Relaxed point defects in SiSeS (P21/c)

Each is one defect in a periodic cell, named by the atoms that it adds and removes. Nearby atoms may have rearranged, and its site needn't be the most stable one. Unless it was free, the lattice is the bulk crystal's, which may come from another functional.

Sb in place of one Se atom (S16SbSe15Si16, charge -1), relaxed in r2SCAN+rVV10:
48
Lattice="5.0347 -7.6851 5.6134 5.0347 7.6851 5.6134 -3.2261 0 11.9167" pbc="T T T"
Sb 1.101 0.74 3.183
Si 4.392 -0.977 4.897
Se 3.272 -2.803 5.636
S 3.708 0.928 5.597
Se 3.279 4.823 5.615
S -0.301 -0.886 6.067
Si 3.591 -2.799 7.915
Si 3.584 4.855 7.875
S 2.837 -4.661 8.573
S 5.57 -2.907 8.649
Se 2.449 -0.94 8.601
Se 6.023 0.995 8.57
S 2.869 2.95 8.551
S 5.594 4.734 8.604
Se -0.716 0.981 8.935
Si 4.886 -4.883 9.311
Si 4.876 2.829 9.27
Si 2.767 -0.982 10.855
Si 2.766 6.678 10.874
S 8.743 0.841 11.164
Se 5.194 2.857 11.535
Se 5.077 -4.757 11.629
Se 1.656 -2.822 11.581
S 4.785 -0.86 11.561
S 2.048 0.906 11.566
Se 1.662 4.812 11.555
S -1.824 -0.949 11.78
Si 4.022 -6.633 12.289
Si 4.065 1.025 12.259
Si -2.527 0.914 12.655
Si 2.004 -2.819 13.847
Si 1.974 4.831 13.817
Se 7.464 -1.017 14.219
S 1.251 -4.694 14.534
Se 0.861 -0.982 14.541
Se 4.393 0.997 14.52
S 1.258 2.943 14.525
S 3.992 4.712 14.525
S 4.005 -2.953 14.57
Si 3.265 2.835 15.24
Si 3.257 -4.837 15.28
Si 1.188 6.658 16.773
S 7.054 0.882 17.146
Se 3.566 -4.864 17.519
S 3.191 -0.871 17.506
Se 3.599 2.866 17.502
Si 2.489 1.015 18.223
Se 5.844 -1.041 20.124

Sb in place of one Se atom (S16SbSe15Si16, charge +1), relaxed in r2SCAN+rVV10:
48
Lattice="5.0347 -7.6851 5.6134 5.0347 7.6851 5.6134 -3.2261 0 11.9167" pbc="T T T"
Sb 0.596 0.496 3.167
Si 4.305 -1.026 4.922
S 3.57 0.875 5.589
Se 3.27 4.825 5.569
Se 3.22 -2.886 5.654
Si 5.538 -6.741 6.208
S -0.115 -0.81 6.251
Si 5.604 1.009 6.258
Si 3.896 4.849 7.74
Si 3.529 -2.86 7.921
Se 5.924 0.925 8.519
S 5.879 4.593 8.453
S 5.533 -3.139 8.643
Se 2.524 -0.954 8.624
S 2.947 3.157 8.584
S 2.633 -4.64 8.705
Se -0.69 1.043 9.094
Si 4.964 2.823 9.278
Si 4.611 -4.879 9.492
Si 2.831 -0.992 10.884
S 8.599 0.839 10.993
Si 2.992 6.717 10.998
Se 1.813 4.845 11.428
S 2.13 0.925 11.524
Se 5.278 2.871 11.532
Se 1.647 -2.791 11.613
S 4.855 -0.881 11.58
Se 5.085 -4.696 11.725
S -1.929 -0.916 11.759
Si 4.139 1.024 12.236
Si 4.095 -6.585 12.462
Si 1.996 4.821 13.738
Si 1.94 -2.796 13.873
Se 8.209 -0.707 14.227
S 1.263 2.915 14.371
S 1.21 -4.7 14.531
Se 4.426 0.979 14.5
S 3.974 4.709 14.525
Se 0.795 -0.961 14.571
S 3.92 -2.901 14.685
Si 3.249 2.797 15.178
Si 3.184 -4.796 15.347
S 7.178 0.887 17.189
Se 3.506 2.841 17.445
S 3.097 -0.889 17.515
Se 3.438 -4.824 17.626
Se 5.815 -1.058 19.99
Si 6.151 -1.035 22.244

Sb in place of one Se atom (S16SbSe15Si16, charge +3), loosely relaxed in r2SCAN+rVV10:
48
Lattice="5.0347 -7.6851 5.6134 5.0347 7.6851 5.6134 -3.2261 0 11.9167" pbc="T T T"
Sb 1.021 -0.914 4.003
Se 0.6 1.969 4.951
Se 3.093 -2.635 5.528
S 3.783 0.989 5.623
Se 3.226 4.962 5.62
S -0.279 -1.117 6.35
Si 5.26 -6.163 6.453
Si -0.851 1.026 6.556
Si 3.737 4.761 7.791
Si 3.344 -2.708 7.884
S 5.823 4.418 8.349
S 5.403 -2.973 8.358
Si 4.689 -4.99 8.514
S 2.586 -4.624 8.491
Se 2.377 -0.818 8.598
Se 5.99 0.824 8.601
S 2.894 3.013 8.602
Se -0.387 1.376 8.741
Si 4.896 2.659 9.328
Si 9.377 -0.804 10.713
Si 2.698 -0.906 10.87
S 8.448 1.087 11.078
Si 2.76 6.595 11.061
Se 1.555 -2.753 11.524
S 4.73 -0.828 11.522
Se 5.167 2.889 11.548
S 1.998 0.986 11.571
Se 1.555 4.847 11.708
Si 4.015 1.038 12.273
S -2.157 -0.488 12.658
Si 1.869 -2.743 13.767
Si 2.038 4.887 14.001
Se 8.218 -0.863 14.389
S 1.195 -4.652 14.466
S 3.879 -2.765 14.472
Se 4.338 0.915 14.521
Se 0.78 -0.836 14.56
S 4.076 4.634 14.563
S 1.237 3.035 14.672
Si 3.212 -4.678 15.147
Si 3.286 2.779 15.277
Si 1.238 -0.887 16.807
S 7.191 0.898 17.183
Se 3.481 -4.665 17.422
S 3.227 -0.922 17.509
Se 3.729 2.793 17.52
Si 2.58 0.988 18.249
Se 6.233 -0.801 20.343

Sb in place of one Se atom (S16SbSe15Si16, atomic moments summing to 0.4 μB), relaxed in r2SCAN+rVV10:
48
Lattice="5.0347 -7.6851 5.6134 5.0347 7.6851 5.6134 -3.2261 0 11.9167" pbc="T T T"
Sb 0.996 0.729 3.17
Si 4.355 -1 4.919
Se 3.242 -2.841 5.642
S 3.653 0.902 5.61
Se 3.286 4.804 5.603
S -0.215 -0.835 6.102
Si 3.69 4.852 7.847
Si 3.554 -2.812 7.913
S 5.705 4.666 8.542
S 2.748 -4.648 8.633
S 5.552 -2.983 8.644
Se 2.47 -0.938 8.612
Se 5.996 0.953 8.55
S 2.902 3.006 8.574
Se -0.71 1.019 8.992
Si 4.918 2.814 9.274
Si 4.755 -4.837 9.405
Si 2.788 -0.98 10.871
Si 2.854 6.684 10.891
S 8.69 0.832 11.102
Se 5.246 2.845 11.533
Se 1.732 4.812 11.508
Se 1.632 -2.798 11.59
S 4.809 -0.882 11.57
S 2.088 0.919 11.563
Se 5.054 -4.711 11.688
S -1.858 -0.933 11.769
Si 4.106 1.016 12.257
Si 4.035 -6.617 12.351
Si -2.593 0.94 12.56
Si 1.965 -2.803 13.849
Si 1.99 4.815 13.785
Se 7.687 -0.927 14.21
S 1.224 -4.689 14.531
Se 4.424 0.979 14.518
S 1.271 2.917 14.467
S 3.993 4.701 14.522
S 3.958 -2.915 14.612
Se 0.832 -0.97 14.566
Si 3.273 2.807 15.215
Si 3.221 -4.808 15.293
Si 1.161 6.636 16.725
S 7.091 0.868 17.161
S 3.154 -0.884 17.508
Se 3.573 2.846 17.48
Se 3.517 -4.825 17.551
Si 2.453 1.009 18.206
Se 5.838 -1.063 20.078

Sb in place of one Se atom (S16SbSe15Si16, charge +2, atomic moments summing to 0.6 μB), loosely relaxed in r2SCAN+rVV10:
48
Lattice="5.0347 -7.6851 5.6134 5.0347 7.6851 5.6134 -3.2261 0 11.9167" pbc="T T T"
Sb 0.532 0.536 3.152
Si 4.298 -1.043 4.949
Se 3.226 -2.922 5.646
S 3.557 0.86 5.598
Se 3.269 4.802 5.555
S -0.075 -0.756 6.176
Si 5.604 1.012 6.258
Si 3.899 4.84 7.725
Si 3.536 -2.854 7.913
Se 5.905 0.905 8.529
S 5.879 4.593 8.452
S 5.538 -3.125 8.65
Se 2.519 -0.956 8.62
S 2.944 3.158 8.582
S 2.633 -4.628 8.737
Se -0.705 1.024 9.095
Si 4.958 2.822 9.279
Si 4.601 -4.822 9.548
Si 2.844 -0.985 10.878
S 8.604 0.824 10.99
Si 2.994 6.718 10.977
Se 1.842 4.835 11.419
S 2.122 0.912 11.542
Se 5.278 2.859 11.532
Se 1.648 -2.794 11.608
S 4.861 -0.881 11.581
S -1.918 -0.937 11.746
Se 5.06 -4.657 11.772
Si 4.135 1.018 12.253
Si 4.08 -6.577 12.465
Si 2.006 4.827 13.734
Si 1.956 -2.796 13.878
Se 8.184 -0.715 14.21
S 1.265 2.926 14.366
S 1.2 -4.688 14.533
Se 4.421 0.967 14.517
S 3.983 4.715 14.526
Se 0.84 -0.924 14.581
S 3.93 -2.91 14.698
Si 3.25 2.803 15.173
Si 3.174 -4.803 15.349
S 7.171 0.88 17.187
Se 3.504 2.836 17.442
S 3.092 -0.896 17.527
Se 3.454 -4.833 17.63
Si 2.33 -6.761 18.078
Se 5.819 -1.049 19.984
Si 6.151 -1.061 22.235
